Relaxed structures: Pa-3 MgTe2(100) on P3221 SiO2(01-11)

2 cells of MgTe2(100) on 3 of SiO2(01-11), with [011] along [10-1-1]; the film is strained by +3.8% and −2.9% in the plane and −0.1% along its normal. The learned potential PET-MAD placed the film on the substrate, for up to three pairs of terminations. DFT then relaxed up to 6 Å on each side of the interface, with the rest of the substrate held and the rest of the film rigid, and the same atoms of each slab alone.

The interface (28 Mg, 108 O, 54 Si and 56 Te atoms), relaxed in r2SCAN+rVV10:
246
Lattice="7.311 6.8404 0 -7.311 6.8404 0 0 0 57.6" pbc="T T F"
O -1.329 5.478 7.085
O 3.545 5.478 7.085
O 1.108 12.318 7.085
O -3.066 3.472 7.884
O 1.808 3.472 7.884
O -0.629 10.313 7.884
Si -2.143 4.816 8.199
Si 2.731 4.816 8.199
Si 0.294 11.656 8.199
O -0.113 1.616 8.349
O -2.55 8.456 8.349
O 2.324 8.456 8.349
Si 1.31 2.265 8.77
Si -1.127 9.106 8.77
Si 3.747 9.106 8.77
O -5.008 7.83 8.898
O -0.134 7.83 8.898
O 4.74 7.83 8.898
O -3.228 5.864 8.988
O 1.646 5.864 8.988
O -0.791 12.705 8.988
Si -3.504 7.403 9.055
Si 1.37 7.403 9.055
Si 6.244 7.403 9.055
O -1.294 4.306 9.557
O 3.58 4.306 9.557
O 1.143 11.146 9.557
O 1.1 2.708 10.33
O -1.337 9.549 10.33
O 3.537 9.549 10.33
O -0.722 0.84 11.001
O -3.159 7.68 11.001
O 1.715 7.68 11.001
Si -1.28 4.703 11.088
Si 3.594 4.703 11.088
Si 1.157 11.543 11.088
O -5.162 5.973 11.372
O -0.288 5.973 11.372
O 4.586 5.973 11.372
Si 0.173 2.236 11.523
Si -2.264 9.077 11.523
Si 2.61 9.077 11.523
O -2.695 5.136 11.723
O 2.179 5.136 11.723
O -0.258 11.976 11.723
Si -3.714 6.329 11.943
Si 1.16 6.329 11.943
Si 6.034 6.329 11.943
O -0.857 3.386 11.951
O -3.294 10.226 11.951
O 1.58 10.226 11.951
O 1.107 1.922 12.778
O -1.33 8.762 12.778
O 3.544 8.762 12.778
O -3.767 6.646 13.518
O 1.107 6.646 13.518
O 5.981 6.646 13.518
Si 1.132 2.183 14.373
Si -1.305 9.024 14.373
Si 3.569 9.024 14.373
O -0.762 5.115 14.522
O 4.112 5.115 14.522
O 1.675 11.955 14.522
O -2.782 3.445 14.694
O 2.092 3.444 14.694
O -0.345 10.285 14.694
Si -4.701 6.402 14.809
Si 0.173 6.402 14.809
Si 5.047 6.402 14.809
O -0.345 2.519 14.924
O -2.782 9.36 14.924
O 2.092 9.36 14.924
O -5.636 7.689 15.096
O -0.762 7.689 15.096
O 4.112 7.689 15.096
Si -1.305 3.78 15.245
Si 3.569 3.78 15.245
Si 1.132 10.621 15.245
O -3.767 6.158 16.099
O 1.107 6.158 16.099
O 5.981 6.158 16.099
O -1.33 4.042 16.84
O 3.544 4.042 16.84
O 1.107 10.882 16.84
Si -3.742 6.419 17.695
Si 1.132 6.419 17.695
Si 6.006 6.419 17.695
O 1.675 2.51 17.843
O -0.762 9.351 17.843
O 4.112 9.351 17.843
O -0.345 0.84 18.016
O -2.782 7.68 18.016
O 2.092 7.68 18.016
Si -2.264 3.797 18.131
Si 2.61 3.797 18.131
Si 0.173 10.638 18.131
O -5.219 6.755 18.246
O -0.345 6.755 18.246
O 4.529 6.755 18.246
O -3.199 5.085 18.418
O 1.675 5.085 18.418
O -0.762 11.925 18.418
Si 1.132 1.176 18.566
Si -1.305 8.016 18.566
Si 3.569 8.016 18.566
O -1.33 3.553 19.421
O 3.544 3.553 19.421
O 1.107 10.393 19.421
O 1.107 1.437 20.162
O -1.33 8.277 20.162
O 3.544 8.277 20.162
Si -1.276 3.849 21.017
Si 3.593 3.842 21.011
Si 1.131 10.656 21.018
O -3.285 6.785 21.123
O 1.747 6.752 21.227
O -5.218 5.071 21.34
O -0.295 5.099 21.299
O 4.55 5.117 21.302
O 6.611 6.763 21.426
Si -2.295 8.028 21.423
Si 0.233 1.237 21.507
Si 2.647 8.065 21.48
O -2.743 4.212 21.588
O 2.12 4.153 21.578
O -0.348 10.99 21.561
O 1.67 9.326 21.741
O -0.714 2.522 21.755
O -3.149 9.365 21.751
Si -3.752 5.444 21.898
Si 1.162 5.418 21.92
Si -1.313 12.213 21.974
O -1.363 7.66 22.671
O 3.647 7.954 22.738
O -6.043 7.931 22.759
O 1.135 5.65 23.501
O -3.8 5.735 23.488
O -1.467 12.234 23.581
Si -1.246 8.013 24.234
Si 1.357 1.31 24.342
Si 3.65 8.122 24.349
O -0.283 9.308 24.355
O 1.543 11.162 24.476
O -0.594 4.116 24.67
O 2.271 2.58 24.753
O -2.693 8.409 24.826
O 2.197 8.601 24.846
O 4.759 9.216 24.79
Si -4.606 5.412 24.863
Si 0.315 5.473 24.898
O 3.985 6.67 24.949
O -0.123 1.496 25.003
Si 5.108 5.531 25.005
O -0.727 6.73 25.018
Si 1.081 9.745 25.098
O -5.504 6.812 25.189
Si -1.113 2.788 25.399
O 4.37 4.127 25.505
Si -3.63 9.481 25.572
O -3.749 4.981 26.093
O 1.216 5.468 26.17
O 6.144 5.748 26.212
Mg -7.077 6.952 26.776
Te 0.538 9.755 27.532
Mg -1.832 11.177 27.481
Mg 0.944 6.518 27.725
Te -0.908 2.707 27.906
Mg -3.401 4.754 27.926
Te -3.697 8.89 28.048
Te 3.27 7.988 28.273
Te -1.686 6.641 28.926
Te 1.584 4.176 29.129
Te 1.304 12.346 29.1
Te 4.408 5.797 29.521
Te -5.636 7.578 31.224
Te 1.566 7.725 31.159
Te -1.982 9.646 31.329
Te -1.974 2.774 31.369
Mg 0.769 3.585 32.072
Mg -2.714 6.955 32.107
Mg 4.35 7.042 32.161
Mg 0.807 10.309 32.205
Te -3.687 4.301 32.907
Te 3.624 4.301 32.907
Te -0.03 6.188 32.909
Te -0.03 13.028 32.909
Te -0.031 2.762 34.837
Te -3.693 7.726 34.838
Te 3.618 7.726 34.838
Te -0.031 9.603 34.837
Mg -2.854 3.538 35.636
Mg -6.509 6.955 35.632
Mg 0.802 6.955 35.632
Mg -2.854 10.378 35.636
Te 1.628 4.303 36.428
Te -2.023 6.189 36.422
Te 5.288 6.189 36.422
Te 1.628 11.143 36.428
Te -2.02 2.764 38.356
Te -5.678 7.726 38.354
Te 1.633 7.726 38.354
Te -2.02 9.604 38.356
Mg 0.8 3.536 39.15
Mg -2.859 6.953 39.146
Mg 4.452 6.953 39.146
Mg 0.8 10.376 39.15
Te -3.687 4.301 39.942
Te 3.624 4.301 39.942
Te -0.03 6.188 39.943
Te -0.03 13.028 39.943
Te -0.031 2.762 41.872
Te -3.693 7.726 41.873
Te 3.618 7.726 41.873
Te -0.031 9.603 41.872
Mg -2.854 3.538 42.671
Mg -6.509 6.955 42.667
Mg 0.802 6.955 42.667
Mg -2.854 10.378 42.671
Te 1.628 4.303 43.463
Te -2.023 6.189 43.457
Te 5.288 6.189 43.457
Te 1.628 11.143 43.463
Te -2.02 2.764 45.391
Te -5.678 7.726 45.389
Te 1.633 7.726 45.389
Te -2.02 9.604 45.391
Mg 0.766 3.498 46.223
Mg -2.892 6.994 46.218
Mg 4.419 6.995 46.218
Mg 0.766 10.338 46.223
Te -3.725 4.32 46.901
Te 3.586 4.32 46.901
Te -0.071 6.173 46.903
Te -0.071 13.013 46.903
Te 0.065 2.76 49.044
Te -3.585 7.731 49.038
Te 3.726 7.731 49.038
Te 0.065 9.601 49.044
Mg -2.833 3.669 49.489
Mg -6.481 6.824 49.487
Mg 0.83 6.824 49.487
Mg -2.833 10.509 49.489
Te 1.776 4.347 50.554
Te -1.877 6.144 50.551
Te 5.434 6.144 50.551
Te 1.776 11.188 50.554

The strained slab of Pa-3 MgTe2(100) alone (28 Mg and 56 Te atoms), relaxed in r2SCAN+rVV10:
84
Lattice="7.311 6.8404 0 -7.311 6.8404 0 0 0 35.84" pbc="T T F"
Te -0.199 2.737 6.521
Te -3.855 7.78 6.516
Te 3.454 7.779 6.513
Te -0.198 9.575 6.519
Mg -2.907 3.415 7.584
Mg -6.558 7.1 7.583
Mg 0.752 7.098 7.582
Mg -2.905 10.258 7.585
Te 1.51 4.323 8.036
Te -2.146 6.193 8.029
Te 5.164 6.197 8.028
Te 1.508 11.164 8.035
Te -2.005 2.757 10.169
Te -5.663 7.753 10.167
Te 1.648 7.752 10.168
Te -2.006 9.598 10.168
Mg 0.813 3.586 10.852
Mg -2.846 6.926 10.852
Mg 4.466 6.925 10.852
Mg 0.813 10.427 10.852
Te -3.711 4.311 11.68
Te 3.6 4.311 11.68
Te -0.054 6.198 11.682
Te -0.054 13.038 11.682
Te -0.055 2.772 13.61
Te -3.717 7.736 13.611
Te 3.594 7.736 13.611
Te -0.055 9.613 13.61
Mg -2.879 3.548 14.409
Mg -6.533 6.965 14.405
Mg 0.778 6.965 14.405
Mg -2.879 10.388 14.409
Te 1.604 4.313 15.201
Te -2.047 6.199 15.195
Te 5.264 6.199 15.195
Te 1.604 11.154 15.201
Te -2.044 2.774 17.129
Te -5.702 7.736 17.127
Te 1.609 7.736 17.127
Te -2.044 9.614 17.129
Mg 0.775 3.546 17.923
Mg -2.883 6.963 17.919
Mg 4.428 6.963 17.919
Mg 0.775 10.386 17.923
Te -3.711 4.311 18.715
Te 3.6 4.311 18.715
Te -0.054 6.198 18.717
Te -0.054 13.038 18.717
Te -0.055 2.772 20.645
Te -3.717 7.736 20.646
Te 3.594 7.736 20.646
Te -0.055 9.613 20.645
Mg -2.879 3.548 21.444
Mg -6.533 6.965 21.44
Mg 0.778 6.965 21.44
Mg -2.879 10.388 21.444
Te 1.604 4.313 22.236
Te -2.047 6.199 22.23
Te 5.264 6.199 22.23
Te 1.604 11.154 22.236
Te -2.044 2.774 24.164
Te -5.702 7.736 24.162
Te 1.609 7.736 24.162
Te -2.044 9.614 24.164
Mg 0.742 3.508 24.997
Mg -2.916 7.005 24.991
Mg 4.395 7.005 24.991
Mg 0.742 10.348 24.997
Te -3.749 4.33 25.674
Te 3.562 4.33 25.674
Te -0.096 6.183 25.676
Te -0.096 13.024 25.676
Te 0.041 2.77 27.817
Te -3.609 7.741 27.811
Te 3.702 7.741 27.811
Te 0.041 9.611 27.817
Mg -2.857 3.679 28.262
Mg -6.505 6.835 28.261
Mg 0.806 6.835 28.261
Mg -2.857 10.52 28.262
Te 1.752 4.357 29.327
Te -1.901 6.154 29.324
Te 5.41 6.154 29.324
Te 1.752 11.198 29.327
